Relaxed surfaces of LaTe (Fm-3m)

Miller indices refer to the conventional cell with roughly a = 6.4 Å. A slab's termination, or an adsorbate's site, needn't be the most stable one. Unless it was free, the lattice is the bulk crystal's, which may come from another functional.

A (100) slab (3 La and 3 Te atoms), relaxed in RPBE:
6
Lattice="4.6291 0 0 0 4.6291 0 0 0 22.1866" pbc="T T F"
Te 2.315 2.315 7.622
La 0 0 8.029
Te 0 0 11.093
La 2.315 2.315 11.093
La 0 0 14.158
Te 2.315 2.315 14.565

A (100) slab with N added as an adsorbate (6 La, 1 N and 6 Te atoms), relaxed in RPBE with the first 8 atoms held:
13
Lattice="4.6291 4.6291 0 -4.6291 4.6291 0 0 0 22.1866" pbc="T T F"
Te -2.315 2.315 6.372
Te 2.315 2.315 6.372
La 0 0 6.779
La 0 4.629 6.779
Te 0 0 9.843
La -2.315 2.315 9.843
La 2.315 2.315 9.843
Te 0 4.629 9.843
Te -1.999 6.946 13.006
Te 1.999 6.946 13.006
La 0 4.113 13.95
La 0 0.553 14.007
N 0 2.347 15.071

A (100) slab with N added as an adsorbate (6 La, 1 N and 6 Te atoms), relaxed in RPBE with the first 8 atoms held:
13
Lattice="4.6291 4.6291 0 -4.6291 4.6291 0 0 0 22.1866" pbc="T T F"
Te -2.315 2.315 6.372
Te 2.315 2.315 6.372
La 0 0 6.779
La 0 4.629 6.779
Te 0 0 9.843
La -2.315 2.315 9.843
La 2.315 2.315 9.843
Te 0 4.629 9.843
La 0.385 4.457 13.08
La 4.244 4.457 13.08
Te -2.315 6.463 13.102
Te -2.315 2.511 13.191
N 2.315 3.821 14.018
